Relaxed structures: Fd-3m Ag2MoO4(111) on P63/mmc WS2(0001)

2 cells of Ag2MoO4(111) on 8 of WS2(0001), with [1-10] along [11-20]; the film is strained by −3.0% and −3.0% in the plane and +4.6% along its normal. The learned potential PET-MAD placed the film on the substrate, for up to three pairs of terminations. DFT then relaxed up to 6 Å on each side of the interface, with the rest of the substrate held and the rest of the film rigid, and the same atoms of each slab alone.

The interface (32 Ag, 16 Mo, 64 O, 64 S and 32 W atoms), relaxed in r2SCAN+rVV10:
208
Lattice="6.3348 0 0 0 10.9722 0 0 0 60.48" pbc="T T F"
S 1.585 0.913 7.371
S 4.752 0.913 7.371
S 0.001 3.656 7.371
S 3.169 3.656 7.371
S 1.585 6.399 7.371
S 4.752 6.399 7.371
S 0.001 9.143 7.371
S 3.169 9.143 7.371
W -0.001 1.827 8.933
W 3.167 1.827 8.933
W 1.583 4.57 8.933
W 4.751 4.57 8.933
W -0.001 7.314 8.933
W 3.167 7.314 8.933
W 1.583 10.056 8.933
W 4.751 10.056 8.933
S 1.584 0.914 10.495
S 4.751 0.914 10.495
S 0 3.657 10.495
S 3.167 3.657 10.495
S 1.584 6.4 10.495
S 4.751 6.4 10.495
S 0 9.143 10.495
S 3.167 9.143 10.495
S 0 1.829 13.548
S 3.167 1.829 13.548
S 1.584 4.572 13.548
S 4.751 4.572 13.548
S 0 7.315 13.548
S 3.167 7.315 13.548
S 1.584 10.058 13.548
S 4.751 10.058 13.548
W 1.584 0.914 15.11
W 4.751 0.914 15.11
W 0 3.657 15.11
W 3.167 3.657 15.11
W 1.584 6.4 15.11
W 4.751 6.4 15.11
W 0 9.143 15.11
W 3.167 9.143 15.11
S 0 1.829 16.672
S 3.167 1.829 16.672
S 1.584 4.572 16.672
S 4.751 4.572 16.672
S 0 7.315 16.672
S 3.167 7.315 16.672
S 1.584 10.058 16.672
S 4.751 10.058 16.672
S 1.584 0.914 19.758
S 4.751 0.914 19.758
S 0 3.657 19.758
S 3.167 3.657 19.758
S 1.584 6.4 19.758
S 4.751 6.4 19.758
S 0 9.143 19.758
S 3.167 9.143 19.758
W 0 1.829 21.319
W 3.167 1.829 21.319
W 1.584 4.572 21.319
W 4.751 4.572 21.319
W 0 7.315 21.319
W 3.167 7.315 21.319
W 1.584 10.058 21.319
W 4.751 10.058 21.319
S 1.584 0.914 22.881
S 4.751 0.914 22.881
S 0 3.657 22.881
S 3.167 3.657 22.881
S 1.584 6.4 22.881
S 4.751 6.4 22.881
S 0 9.143 22.881
S 3.167 9.143 22.881
S 3.165 1.823 25.971
S 6.33 1.827 25.967
S 1.574 4.585 25.968
S 4.751 4.582 25.955
S 3.159 7.33 25.975
S 6.326 7.329 25.982
S 1.583 10.059 25.981
S 4.744 10.059 25.98
W 1.571 0.915 27.538
W 4.756 0.913 27.539
W 3.173 3.668 27.512
W 6.321 3.656 27.528
W 1.583 6.416 27.538
W 4.733 6.402 27.532
W 6.328 9.161 27.544
W 3.164 9.149 27.554
S 3.166 1.844 29.069
S 6.331 1.836 29.11
S 1.585 4.57 29.068
S 4.742 4.572 29.096
S 3.163 7.316 29.118
S 6.316 7.323 29.088
S 1.578 10.068 29.117
S 4.75 10.067 29.122
Ag 3.22 1.821 31.417
Ag 1.75 4.454 31.412
Ag 6.155 7.579 31.419
O 1.777 8.284 32.325
O 0.481 10.838 32.435
O 3.349 10.781 32.351
O 4.956 2.898 32.496
O 0.022 5.455 32.505
O 3.46 5.346 32.606
O 1.754 2.736 32.909
O 4.821 8.201 33.03
Mo 1.888 9.952 32.968
Mo 4.946 4.542 33.139
Ag 5.105 0.761 33.707
Ag 1.885 6.503 33.916
Mo 1.808 2.68 34.686
O 1.926 9.921 34.745
Mo 4.968 8.214 34.773
O 5.008 4.498 34.901
O 3.286 1.841 35.197
O 0.371 1.83 35.295
O 1.821 4.345 35.294
O 0.115 7.347 35.253
O 5.034 9.901 35.353
O 3.568 7.354 35.463
Ag 4.967 2.674 36.701
Ag 0.234 5.438 36.703
Ag 3.438 5.37 36.729
Ag 1.785 8.287 36.705
Ag 0.338 10.878 36.695
Ag 3.347 10.908 36.657
O 1.826 1.002 38.171
O 0.363 3.535 38.17
O 3.219 3.497 38.165
O 4.994 6.488 38.171
O 0.051 8.983 38.165
O 3.531 9.021 38.17
O 4.989 0.863 38.446
O 1.822 6.349 38.446
Mo 1.787 2.669 38.795
Mo 4.954 8.155 38.795
Ag 4.972 4.509 39.511
Ag 1.805 9.995 39.511
Mo 4.985 0.86 40.221
Mo 1.818 6.346 40.221
O 1.783 2.668 40.571
O 4.95 8.154 40.571
O 4.946 2.525 40.847
O 3.244 5.484 40.846
O 1.778 8.011 40.847
O 0.077 10.97 40.846
O 3.557 0.033 40.859
O 0.39 5.519 40.859
Ag 1.801 0.854 42.3
Ag 0.22 3.593 42.298
Ag 3.387 3.596 42.298
Ag 4.969 6.34 42.3
Ag 0.219 9.082 42.298
Ag 3.388 9.079 42.298
O 0.051 1.668 43.745
O 3.531 1.706 43.749
O 1.826 4.659 43.75
O 0.363 7.192 43.749
O 3.219 7.154 43.745
O 4.994 10.145 43.75
O 4.989 4.52 44.025
O 1.822 10.007 44.025
Mo 4.954 0.84 44.374
Mo 1.787 6.326 44.374
Ag 1.805 2.68 45.09
Ag 4.972 8.166 45.09
Mo 4.985 4.517 45.801
Mo 1.818 10.004 45.801
O 4.95 0.839 46.15
O 1.783 6.325 46.15
O 1.778 0.697 46.427
O 0.077 3.655 46.425
O 3.557 3.69 46.438
O 4.946 6.183 46.427
O 3.244 9.141 46.425
O 0.39 9.176 46.438
Ag 0.195 1.861 47.88
Ag 3.621 7.247 47.94
Ag 4.816 9.9 47.888
Ag 3.119 1.724 47.977
Ag 1.549 4.397 47.96
Ag 0.18 7.088 47.952
O 1.919 8.283 48.952
O 0.294 10.887 48.984
O 4.799 2.683 49.211
O 3.125 5.282 49.225
O 5.907 5.197 49.529
O 3.01 10.779 49.613
O 5.688 8.54 49.828
Mo 1.517 9.82 49.76
Mo 4.462 4.284 49.942
O 2.396 2.951 50.348
Ag 4.956 0.417 50.717
Ag 1.861 6.382 50.843
O 3.926 7.228 51.535
O 1.183 9.526 51.477
Mo 5.397 8.147 51.572
O 4.411 4.2 51.724
O 0.517 1.407 51.805
Mo 1.98 2.394 51.974
O 0.29 7.056 52.295
O 5.045 9.58 52.585
O 3.217 1.316 52.7
Ag 6.315 4.904 52.65
Ag 2.922 9.951 52.652
Ag 5.167 2.291 52.926
O 1.715 3.732 53.094

The strained slab of Fd-3m Ag2MoO4(111) alone (32 Ag, 16 Mo and 64 O atoms), relaxed in r2SCAN+rVV10:
112
Lattice="6.3348 0 0 0 10.9722 0 0 0 35.84" pbc="T T F"
O 6.074 4.846 7.044
O 2.908 10.236 7.321
Ag 1.845 5.029 7.365
Ag 5.766 7.037 7.6
Ag 2.626 1.297 7.822
O 1.647 7.645 7.988
O 4.763 2.405 8.056
Mo 5.149 4.089 8.413
O 3.647 5.007 8.473
Mo 1.924 9.357 8.503
O 0.359 10.113 8.534
O 1.438 2.89 8.656
O 4.379 8.247 8.726
Ag 5.113 0.623 9.352
Ag 1.752 6.349 9.865
O 5.865 4.257 10.026
O 2.54 9.516 10.195
Mo 1.598 2.868 10.44
Mo 4.672 8.378 10.461
O 3.104 2.026 10.832
O 6.218 7.572 10.819
O 4.968 10.06 11.086
O 0.323 1.864 11.173
O 1.878 4.485 11.192
O 3.525 7.323 11.344
Ag 3.157 10.958 12.238
Ag 0.066 5.494 12.3
Ag 1.673 8.32 12.34
Ag 4.867 2.711 12.361
Ag 3.488 5.376 12.54
Ag 0.234 10.908 12.485
O 1.841 1.006 13.866
O 0.378 3.539 13.865
O 3.233 3.501 13.86
O 5.008 6.492 13.866
O 0.066 8.987 13.86
O 3.545 9.025 13.865
O 5.004 0.867 14.141
O 1.837 6.353 14.141
Mo 1.801 2.673 14.49
Mo 4.969 8.159 14.49
Ag 4.987 4.513 15.206
Ag 1.819 9.999 15.206
Mo 5 0.864 15.916
Mo 1.832 6.35 15.916
O 1.797 2.672 16.266
O 4.965 8.158 16.266
O 0.091 0.002 16.541
O 4.96 2.53 16.542
O 3.259 5.488 16.541
O 1.793 8.016 16.542
O 3.572 0.037 16.554
O 0.404 5.523 16.554
Ag 1.816 0.858 17.995
Ag 0.234 3.597 17.993
Ag 3.401 3.6 17.993
Ag 4.983 6.344 17.995
Ag 0.234 9.086 17.993
Ag 3.402 9.083 17.993
O 0.066 1.672 19.44
O 3.545 1.711 19.444
O 1.841 4.663 19.445
O 0.378 7.197 19.444
O 3.233 7.158 19.44
O 5.008 10.149 19.445
O 5.004 4.525 19.72
O 1.837 10.011 19.72
Mo 4.969 0.844 20.069
Mo 1.801 6.33 20.069
Ag 1.819 2.684 20.785
Ag 4.987 8.17 20.785
Mo 5 4.522 21.496
Mo 1.832 10.008 21.496
O 4.965 0.843 21.845
O 1.797 6.33 21.845
O 1.793 0.701 22.122
O 0.091 3.66 22.12
O 3.572 3.695 22.133
O 4.96 6.187 22.122
O 3.259 9.146 22.12
O 0.404 9.181 22.133
Ag 0.209 1.865 23.575
Ag 0.195 7.092 23.647
Ag 3.635 7.251 23.635
Ag 4.83 9.905 23.583
Ag 3.134 1.729 23.672
Ag 1.563 4.402 23.655
O 1.933 8.287 24.647
O 0.309 10.891 24.679
O 4.813 2.687 24.906
O 3.139 5.286 24.92
O 5.922 5.201 25.224
O 3.025 10.783 25.308
O 5.703 8.544 25.523
Mo 1.531 9.824 25.454
Mo 4.476 4.288 25.637
O 2.41 2.955 26.043
Ag 4.971 0.421 26.412
Ag 1.876 6.387 26.538
O 3.94 7.233 27.23
O 1.198 9.53 27.172
Mo 5.412 8.152 27.267
O 4.425 4.204 27.419
O 0.531 1.412 27.5
Mo 1.994 2.398 27.669
O 0.305 7.06 27.99
Ag 6.33 4.908 28.345
O 5.059 9.584 28.28
Ag 2.936 9.955 28.347
O 3.232 1.321 28.395
Ag 5.181 2.295 28.621
O 1.73 3.737 28.788

The interface (32 Ag, 16 Mo, 64 O, 64 S and 32 W atoms), relaxed in r2SCAN+rVV10:
208
Lattice="6.3348 0 0 0 10.9722 0 0 0 61.44" pbc="T T F"
S 1.585 0.913 6.778
S 4.752 0.913 6.778
S 0.001 3.656 6.778
S 3.169 3.656 6.778
S 1.585 6.399 6.778
S 4.752 6.399 6.778
S 0.001 9.143 6.778
S 3.169 9.143 6.778
W -0.001 1.827 8.34
W 3.167 1.827 8.34
W 1.583 4.57 8.34
W 4.751 4.57 8.34
W -0.001 7.314 8.34
W 3.167 7.314 8.34
W 1.583 10.056 8.34
W 4.751 10.056 8.34
S 1.584 0.914 9.902
S 4.751 0.914 9.902
S 0 3.657 9.902
S 3.167 3.657 9.902
S 1.584 6.4 9.902
S 4.751 6.4 9.902
S 0 9.143 9.902
S 3.167 9.143 9.902
S 0 1.829 12.955
S 3.167 1.829 12.955
S 1.584 4.572 12.955
S 4.751 4.572 12.955
S 0 7.315 12.955
S 3.167 7.315 12.955
S 1.584 10.058 12.955
S 4.751 10.058 12.955
W 1.584 0.914 14.517
W 4.751 0.914 14.517
W 0 3.657 14.517
W 3.167 3.657 14.517
W 1.584 6.4 14.517
W 4.751 6.4 14.517
W 0 9.143 14.517
W 3.167 9.143 14.517
S 0 1.829 16.078
S 3.167 1.829 16.078
S 1.584 4.572 16.078
S 4.751 4.572 16.078
S 0 7.315 16.078
S 3.167 7.315 16.078
S 1.584 10.058 16.078
S 4.751 10.058 16.078
S 1.584 0.914 19.165
S 4.751 0.914 19.165
S 0 3.657 19.165
S 3.167 3.657 19.165
S 1.584 6.4 19.165
S 4.751 6.4 19.165
S 0 9.143 19.165
S 3.167 9.143 19.165
W 0 1.829 20.726
W 3.167 1.829 20.726
W 1.584 4.572 20.726
W 4.751 4.572 20.726
W 0 7.315 20.726
W 3.167 7.315 20.726
W 1.584 10.058 20.726
W 4.751 10.058 20.726
S 1.584 0.914 22.288
S 4.751 0.914 22.288
S 0 3.657 22.288
S 3.167 3.657 22.288
S 1.584 6.4 22.288
S 4.751 6.4 22.288
S 0 9.143 22.288
S 3.167 9.143 22.288
S 0.019 1.845 25.365
S 3.162 1.845 25.365
S 1.591 4.562 25.392
S 4.758 4.573 25.417
S 0 7.307 25.386
S 3.181 7.308 25.386
S 4.758 10.041 25.359
S 1.59 10.054 25.378
W 1.59 0.913 26.938
W 4.758 0.915 26.896
W 1.591 6.396 26.942
W 0.006 9.143 26.942
W 3.175 9.143 26.942
W 0.013 3.651 26.964
W 3.169 3.651 26.965
W 4.758 6.408 26.969
S 3.198 1.801 28.485
S 6.318 1.801 28.485
S 1.591 4.579 28.522
S 4.759 4.568 28.546
S 0.023 7.317 28.51
S 3.159 7.318 28.511
S 1.591 10.06 28.507
S 4.758 10.088 28.477
O 1.58 2.4 30.703
O 4.768 8.411 30.685
Ag 4.763 4.655 31.051
Mo 1.574 2.876 32.331
Mo 4.916 8.153 32.361
O 2.869 4.132 32.53
O 5.178 6.37 32.644
O 6.217 3.454 32.731
O 6.277 9.131 32.994
O 3.412 8.711 33.149
O 1.978 1.451 33.31
Ag 4.769 2.611 34.22
Ag 0.175 5.381 34.229
Ag 3.278 5.519 34.186
Ag 1.63 8.01 34.238
Ag 3.349 10.846 34.17
Ag 0.154 10.961 34.193
O 1.624 4.216 35.637
O 0.343 1.651 35.716
O 3.481 7.131 35.728
O 0.025 7.32 35.698
O 4.773 9.742 35.692
O 3.292 1.859 35.763
O 4.892 4.438 35.957
O 1.733 9.919 35.963
Mo 1.748 2.573 36.3
Mo 4.871 8.085 36.307
Ag 1.726 6.217 37.031
Ag 4.93 0.735 37.052
Mo 4.908 4.426 37.725
Mo 1.74 9.912 37.725
O 1.705 2.618 38.075
O 4.872 8.104 38.075
O 6.334 5.288 38.349
O 3.167 10.774 38.349
O 4.868 2.761 38.351
O 3.48 5.253 38.362
O 1.701 8.247 38.351
O 0.312 10.739 38.362
Ag 0.142 1.693 39.802
Ag 3.309 1.69 39.801
Ag 1.724 4.433 39.804
Ag 0.141 7.176 39.801
Ag 3.31 7.179 39.802
Ag 4.891 9.919 39.804
O 6.308 3.618 41.248
O 3.141 9.104 41.248
O 1.748 0.627 41.254
O 3.453 3.58 41.253
O 4.916 6.113 41.254
O 0.285 9.066 41.253
O 4.912 0.766 41.529
O 1.744 6.252 41.529
Mo 4.876 4.446 41.878
Mo 1.709 9.932 41.878
Ag 1.727 2.606 42.594
Ag 4.894 8.092 42.594
Mo 4.908 0.769 43.304
Mo 1.74 6.255 43.304
O 4.872 4.447 43.654
O 1.705 9.933 43.654
O 3.48 1.596 43.942
O 6.334 1.631 43.929
O 1.701 4.59 43.93
O 0.312 7.082 43.942
O 3.167 7.117 43.929
O 4.868 10.076 43.93
Ag 1.724 0.775 45.383
Ag 0.141 3.519 45.381
Ag 3.31 3.522 45.381
Ag 4.891 6.261 45.383
Ag 0.142 9.008 45.381
Ag 3.309 9.005 45.381
O 4.916 2.456 46.833
O 0.285 5.408 46.832
O 3.141 5.447 46.828
O 1.748 7.942 46.833
O 3.453 10.895 46.832
O 6.308 10.933 46.828
O 1.744 2.594 47.108
O 4.912 8.08 47.108
Mo 4.876 0.789 47.457
Mo 1.709 6.275 47.457
Ag 4.915 4.449 48.129
Ag 1.685 9.954 48.129
Mo 1.746 2.598 48.877
Mo 4.869 8.116 48.876
O 4.861 0.793 49.213
O 1.725 6.269 49.225
O 3.148 3.554 49.428
O 3.323 8.79 49.415
O 1.844 0.938 49.482
O 0.259 3.338 49.505
O 5.054 6.471 49.526
O 6.214 9.094 49.505
Ag 3.421 5.157 50.918
Ag 0.088 5.354 50.94
Ag 4.919 2.626 51.023
Ag 1.829 8.306 50.968
Ag 0.013 10.708 51.038
Ag 3.146 0.015 51.154
O 2.937 2.227 52.039
O 4.288 9.359 52.096
O 0.151 1.462 52.335
O 4.155 6.462 52.567
O 0.436 7.905 52.628
O 0.951 4.31 52.689
Mo 1.433 2.57 52.943
Mo 4.997 8.012 53.012
Ag 1.968 6.293 53.065
O 1.693 2.296 54.591
O 4.776 8.273 54.667

The strained slab of Fd-3m Ag2MoO4(111) alone (32 Ag, 16 Mo and 64 O atoms), relaxed in r2SCAN+rVV10:
112
Lattice="6.3348 0 0 0 10.9722 0 0 0 38.4" pbc="T T F"
O 1.808 2.432 7.138
O 4.891 8.385 7.223
Ag 4.661 4.424 8.69
Mo 1.63 2.693 8.797
Mo 5.183 8.12 8.866
O 5.709 6.388 9.112
O 6.199 2.831 9.217
O 2.493 4.244 9.221
O 0.128 9.242 9.461
O 2.349 1.341 9.7
O 3.682 8.437 9.792
Ag 3.432 10.679 10.672
Ag 4.799 2.412 10.847
Ag 1.711 8.049 10.775
Ag 0.257 10.935 10.783
Ag 0.176 5.333 10.869
Ag 3.2 5.499 10.892
O 0.408 1.576 12.291
O 1.551 4.212 12.273
O 0.038 7.372 12.285
O 4.745 9.748 12.31
O 3.308 1.903 12.385
O 3.484 7.1 12.379
O 4.893 4.42 12.561
O 1.753 9.894 12.574
Mo 1.75 2.565 12.914
Mo 4.872 8.086 12.912
Ag 1.7 6.234 13.649
Ag 4.934 0.726 13.651
Mo 4.91 4.412 14.334
Mo 1.743 9.899 14.334
O 1.708 2.604 14.683
O 4.875 8.091 14.683
O 4.871 2.747 14.96
O 3.482 5.24 14.971
O 0.002 5.274 14.958
O 1.703 8.233 14.96
O 0.315 10.726 14.971
O 3.169 10.761 14.958
Ag 0.145 1.679 16.41
Ag 3.312 1.677 16.41
Ag 1.726 4.419 16.412
Ag 0.144 7.163 16.41
Ag 3.312 7.165 16.41
Ag 4.894 9.905 16.412
O 1.751 0.613 17.862
O 3.456 3.566 17.862
O 6.311 3.605 17.857
O 4.919 6.099 17.862
O 0.288 9.052 17.862
O 3.143 9.091 17.857
O 4.915 0.752 18.137
O 1.747 6.238 18.137
Mo 4.879 4.432 18.486
Mo 1.712 9.919 18.486
Ag 1.73 2.592 19.202
Ag 4.897 8.079 19.202
Mo 4.91 0.755 19.913
Mo 1.743 6.241 19.913
O 4.875 4.433 20.262
O 1.708 9.919 20.262
O 0.002 1.617 20.537
O 1.703 4.576 20.539
O 3.169 7.103 20.537
O 4.871 10.062 20.539
O 3.482 1.582 20.55
O 0.315 7.068 20.55
Ag 1.726 0.761 21.992
Ag 0.144 3.505 21.989
Ag 3.312 3.508 21.989
Ag 4.894 6.248 21.992
Ag 0.145 8.994 21.989
Ag 3.312 8.992 21.989
O 4.919 2.442 23.442
O 0.288 5.395 23.441
O 3.143 5.433 23.436
O 1.751 7.928 23.442
O 3.456 10.881 23.441
O 6.311 10.919 23.436
O 1.747 2.581 23.716
O 4.915 8.067 23.716
Mo 4.879 0.775 24.066
Mo 1.712 6.261 24.066
Ag 4.917 4.436 24.738
Ag 1.688 9.941 24.738
Mo 1.748 2.584 25.486
Mo 4.871 8.102 25.485
O 4.863 0.78 25.822
O 1.727 6.255 25.834
O 3.151 3.54 26.037
O 3.326 8.777 26.024
O 1.847 0.924 26.09
O 0.262 3.324 26.113
O 5.057 6.458 26.134
O 6.217 9.08 26.114
Ag 3.423 5.143 27.527
Ag 0.091 5.34 27.548
Ag 4.922 2.612 27.631
Ag 1.831 8.292 27.577
Ag 0.015 10.694 27.646
Ag 3.149 0.001 27.763
O 2.94 2.213 28.647
O 4.29 9.346 28.705
O 0.153 1.448 28.943
O 4.158 6.448 29.176
O 0.439 7.891 29.237
O 0.954 4.297 29.298
Mo 1.435 2.556 29.552
Mo 5 7.998 29.621
Ag 1.971 6.279 29.674
O 1.695 2.282 31.2
O 4.779 8.259 31.276
